Relaxed structures: Pmn21 Cu2MgSiS4(010) on Pnma SrV2O6(100)

2 cells of Cu2MgSiS4(010) on 2 of SrV2O6(100), with [100] along [010]; the film is strained by +1.9% and −2.9% in the plane and +0.9% along its normal. The learned potential PET-MAD placed the film on the substrate, for up to three pairs of terminations. DFT then relaxed up to 6 Å on each side of the interface, with the rest of the substrate held and the rest of the film rigid, and the same atoms of each slab alone.

The interface (24 Cu, 12 Mg, 96 O, 48 S, 12 Si, 16 Sr and 32 V atoms), relaxed in r2SCAN+rVV10:
240
Lattice="7.2916 0 0 0 12.5364 0 0 0 56" pbc="T T F"
O 2.731 7.79 7.338
O 6.376 7.79 7.338
V 2.733 8.053 8.887
V 6.379 8.053 8.887
O 2.732 9.717 9.181
O 6.378 9.717 9.181
O 0.909 7.604 9.313
O 4.555 7.604 9.313
O 2.734 0.281 9.952
O 6.38 0.281 9.952
Sr 0.91 11.001 10.276
Sr 4.555 11.001 10.276
O 2.733 7.029 10.766
O 6.379 7.029 10.766
O 2.738 2.771 10.975
O 6.384 2.771 10.975
V 0.913 7.399 11.228
V 4.559 7.399 11.228
V 2.734 1.184 11.343
V 6.38 1.184 11.343
O 0.915 8.892 11.823
O 4.561 8.892 11.823
O 0.911 0.877 11.866
O 4.557 0.877 11.866
O 2.733 11.16 12.112
O 6.379 11.16 12.112
O 0.912 6.295 12.548
O 4.558 6.295 12.548
Sr 2.733 4.689 12.586
Sr 6.379 4.689 12.586
O 2.733 1.16 13.421
O 6.379 1.16 13.421
O 0.911 3.212 13.518
O 4.557 3.212 13.518
V 2.734 10.917 13.745
V 6.379 10.917 13.745
V 0.909 1.587 13.78
V 4.555 1.587 13.78
O 2.735 9.302 14.066
O 6.381 9.302 14.066
O 0.912 11.394 14.072
O 4.557 11.394 14.072
O 2.734 5.989 14.743
O 6.38 5.989 14.743
Sr 0.911 7.787 15.014
Sr 4.557 7.787 15.014
O 0.911 1.328 15.429
O 4.557 1.328 15.429
O 2.734 11.711 15.624
O 6.38 11.711 15.624
O 2.734 3.578 15.843
O 6.38 3.578 15.843
V 0.911 11.422 16.106
V 4.557 11.422 16.106
V 2.734 5.154 16.215
V 6.38 5.154 16.215
O 0.911 9.846 16.478
O 4.557 9.846 16.478
O 0.911 5.443 16.697
O 4.557 5.443 16.697
O 2.734 7.596 16.892
O 6.38 7.596 16.892
Sr 2.734 1.518 17.307
Sr 6.38 1.518 17.307
O 0.911 12.257 17.578
O 4.557 12.257 17.578
O 0.911 3.062 18.312
O 4.557 3.062 18.312
O 2.734 5.152 18.263
O 6.38 5.152 18.263
V 2.734 7.85 18.545
V 6.38 7.85 18.545
V 0.911 4.686 18.607
V 4.557 4.686 18.607
O 2.734 9.475 18.841
O 6.38 9.475 18.841
O 0.911 7.384 18.89
O 4.557 7.384 18.89
O 2.734 0.279 19.574
O 6.38 0.279 19.574
Sr 0.911 11.018 19.846
Sr 4.557 11.018 19.846
O 0.911 4.941 20.26
O 4.557 4.941 20.26
O 2.734 7.093 20.456
O 6.38 7.093 20.456
O 2.734 2.69 20.674
O 6.38 2.69 20.674
V 0.911 7.383 20.937
V 4.557 7.383 20.937
V 2.734 1.114 21.047
V 6.38 1.114 21.047
O 0.911 8.958 21.31
O 4.557 8.958 21.31
O 0.911 0.825 21.528
O 4.557 0.825 21.528
O 2.734 11.209 21.724
O 6.38 11.209 21.724
Sr 2.734 4.75 22.139
Sr 6.38 4.75 22.139
O 0.911 6.547 22.41
O 4.557 6.547 22.41
O 2.735 1.124 23.088
O 6.382 1.131 23.094
O 0.917 3.23 23.098
O 4.554 3.228 23.097
V 0.914 1.614 23.416
V 4.556 1.612 23.416
V 2.738 10.979 23.372
V 6.38 10.978 23.373
O 6.374 9.349 23.643
O 2.747 9.35 23.642
O 0.914 11.403 23.741
O 4.559 11.417 23.74
Sr 0.92 7.908 24.5
Sr 4.56 7.891 24.522
O 2.735 6.266 24.661
O 6.393 6.287 24.66
O 0.926 1.381 25.059
O 4.548 1.383 25.06
O 6.388 3.67 25.316
O 2.736 11.671 25.318
O 6.383 11.677 25.311
O 2.742 3.661 25.355
V 0.914 11.354 25.822
V 4.56 11.355 25.821
V 6.391 5.151 25.938
V 2.743 5.15 25.957
O 0.91 9.767 26.178
O 4.563 9.768 26.177
O 0.924 5.495 26.445
O 4.564 5.502 26.438
Sr 6.385 1.485 26.835
Sr 2.738 1.476 26.889
O 0.908 12.247 27.224
O 4.567 12.248 27.223
O 0.906 2.836 27.939
O 4.578 2.836 27.931
O 2.746 4.93 27.903
O 6.391 4.938 27.851
V 4.574 4.475 28.247
V 0.915 4.476 28.25
O 4.683 4.701 29.845
O 0.844 4.711 29.852
S 1.213 1.633 31.233
S 4.617 1.632 31.242
S 1.2 7.896 31.267
S 4.604 7.886 31.266
Cu 1.09 3.862 31.612
Cu 4.666 3.867 31.628
Cu 1.101 9.999 31.929
Cu 4.715 9.988 31.928
S 2.91 11.278 32.15
Si 2.913 0.925 32.282
Si 2.899 7.189 32.333
S 2.87 5.031 32.379
Mg 6.563 0.986 32.542
Mg 6.55 7.142 32.525
S 6.526 4.668 32.695
S 6.551 11.013 32.684
S 2.906 1.502 34.367
S 2.904 7.843 34.395
Mg 2.905 10.305 34.432
Mg 2.897 3.957 34.535
Si 6.541 4.028 34.726
Si 6.551 10.291 34.713
S 6.551 1.885 34.803
S 6.55 8.149 34.768
Cu 1.112 0.816 35.625
Cu 4.7 0.811 35.621
Cu 1.116 7.098 35.617
Cu 4.693 7.094 35.613
S 0.95 4.818 35.75
S 0.965 11.072 35.733
S 4.844 11.069 35.734
S 4.842 4.814 35.754
S 1.217 1.67 37.774
S 4.602 1.661 37.774
S 1.217 7.939 37.774
S 4.602 7.929 37.774
Cu 4.739 3.94 37.871
Cu 1.043 3.961 37.876
Cu 1.043 10.229 37.876
Cu 4.739 10.208 37.871
S 2.902 5.006 38.726
S 2.902 11.275 38.726
Si 2.91 0.878 38.813
Si 2.91 7.147 38.813
Mg 6.558 0.874 39.006
Mg 6.558 7.142 39.006
S 6.539 4.68 39.094
S 6.539 10.948 39.094
S 2.893 1.545 40.845
S 2.893 7.813 40.845
Mg 2.91 4.007 40.939
Mg 2.91 10.275 40.939
Si 6.553 4.016 41.127
Si 6.553 10.284 41.127
S 6.546 1.876 41.218
S 6.546 8.144 41.218
Cu 1.094 0.81 42.071
Cu 4.687 0.823 42.063
Cu 1.094 7.078 42.071
Cu 4.687 7.091 42.063
S 0.953 4.8 42.166
S 4.861 4.803 42.167
S 0.953 11.068 42.166
S 4.861 11.071 42.167
S 1.189 1.674 44.197
S 4.614 1.678 44.197
S 1.189 7.943 44.197
S 4.614 7.946 44.197
Cu 1.038 3.953 44.318
Cu 4.775 3.957 44.319
Cu 1.038 10.221 44.318
Cu 4.775 10.226 44.319
S 2.903 5.019 45.114
S 2.903 11.287 45.114
Si 2.903 0.888 45.2
Si 2.903 7.156 45.2
Mg 6.547 0.869 45.483
Mg 6.547 7.138 45.483
S 6.552 4.665 45.56
S 6.552 10.933 45.56
S 2.897 1.584 47.228
S 2.897 7.852 47.228
Mg 2.903 4.083 47.371
Mg 2.903 10.352 47.371
Si 6.548 4.024 47.63
Si 6.548 10.293 47.63
S 6.543 1.854 47.764
S 6.543 8.123 47.764
Cu 1.06 0.548 47.955
Cu 4.732 0.549 47.957
Cu 1.06 6.816 47.955
Cu 4.732 6.817 47.957
S 0.957 4.74 48.674
S 4.847 4.741 48.674
S 0.957 11.008 48.674
S 4.847 11.009 48.674

The strained slab of Pmn21 Cu2MgSiS4(010) alone (24 Cu, 12 Mg, 48 S and 12 Si atoms), relaxed in r2SCAN+rVV10:
96
Lattice="7.2916 0 0 0 12.5364 0 0 0 30.72" pbc="T T F"
S 1.202 1.601 6.657
S 4.619 1.6 6.656
S 1.202 7.869 6.657
S 4.62 7.868 6.656
Cu 1.105 3.697 7.338
Cu 4.712 3.697 7.338
Cu 1.105 9.966 7.339
Cu 4.713 9.965 7.338
S 2.909 4.981 7.569
S 2.909 11.249 7.569
Si 2.911 0.894 7.701
Si 2.911 7.163 7.701
Mg 6.556 0.931 7.958
Mg 6.556 7.199 7.959
S 6.554 4.708 8.088
S 6.555 10.977 8.088
S 2.912 1.51 9.771
Mg 2.909 3.984 9.841
S 2.912 7.778 9.771
Mg 2.91 10.252 9.841
Si 6.556 4.016 10.124
Si 6.556 10.284 10.124
S 6.558 1.877 10.2
S 6.558 8.145 10.2
Cu 1.125 0.808 11.02
Cu 4.701 0.804 11.016
Cu 1.125 7.076 11.02
Cu 4.7 7.072 11.016
S 0.977 4.798 11.127
S 4.842 4.795 11.128
S 0.977 11.067 11.127
S 4.842 11.063 11.128
S 1.226 1.663 13.165
S 4.611 1.654 13.164
S 1.226 7.932 13.165
S 4.611 7.922 13.164
Cu 4.748 3.933 13.261
Cu 1.051 3.954 13.266
Cu 1.051 10.222 13.266
Cu 4.748 10.201 13.261
S 2.91 5 14.116
S 2.91 11.268 14.116
Si 2.918 0.871 14.204
Si 2.918 7.14 14.204
Mg 6.566 0.867 14.396
Mg 6.566 7.135 14.396
S 6.548 4.673 14.485
S 6.548 10.941 14.485
S 2.902 1.538 16.236
S 2.902 7.806 16.236
Mg 2.918 4 16.329
Mg 2.918 10.268 16.329
Si 6.562 4.009 16.517
Si 6.562 10.277 16.517
S 6.555 1.869 16.608
S 6.555 8.137 16.608
Cu 1.102 0.803 17.461
Cu 4.695 0.816 17.454
Cu 1.102 7.071 17.461
Cu 4.695 7.084 17.454
S 0.961 4.793 17.556
S 4.87 4.796 17.558
S 0.961 11.061 17.556
S 4.87 11.064 17.558
S 1.198 1.667 19.587
S 4.622 1.671 19.587
S 1.198 7.936 19.587
S 4.622 7.939 19.587
Cu 1.046 3.946 19.708
Cu 4.783 3.95 19.71
Cu 1.046 10.214 19.708
Cu 4.783 10.219 19.71
S 2.912 5.011 20.505
S 2.912 11.28 20.505
Si 2.911 0.881 20.59
Si 2.911 7.149 20.59
Mg 6.555 0.862 20.874
S 6.56 4.658 20.95
Mg 6.555 7.131 20.874
S 6.56 10.926 20.95
S 2.906 1.577 22.618
S 2.906 7.845 22.618
Mg 2.912 4.076 22.761
Mg 2.912 10.345 22.761
Si 6.556 4.017 23.02
Si 6.556 10.286 23.02
S 6.552 1.847 23.154
S 6.552 8.116 23.154
Cu 1.068 0.541 23.345
Cu 4.741 0.542 23.347
Cu 1.068 6.809 23.345
Cu 4.741 6.81 23.347
S 0.965 4.733 24.065
S 4.856 4.734 24.065
S 0.965 11.001 24.065
S 4.856 11.002 24.065
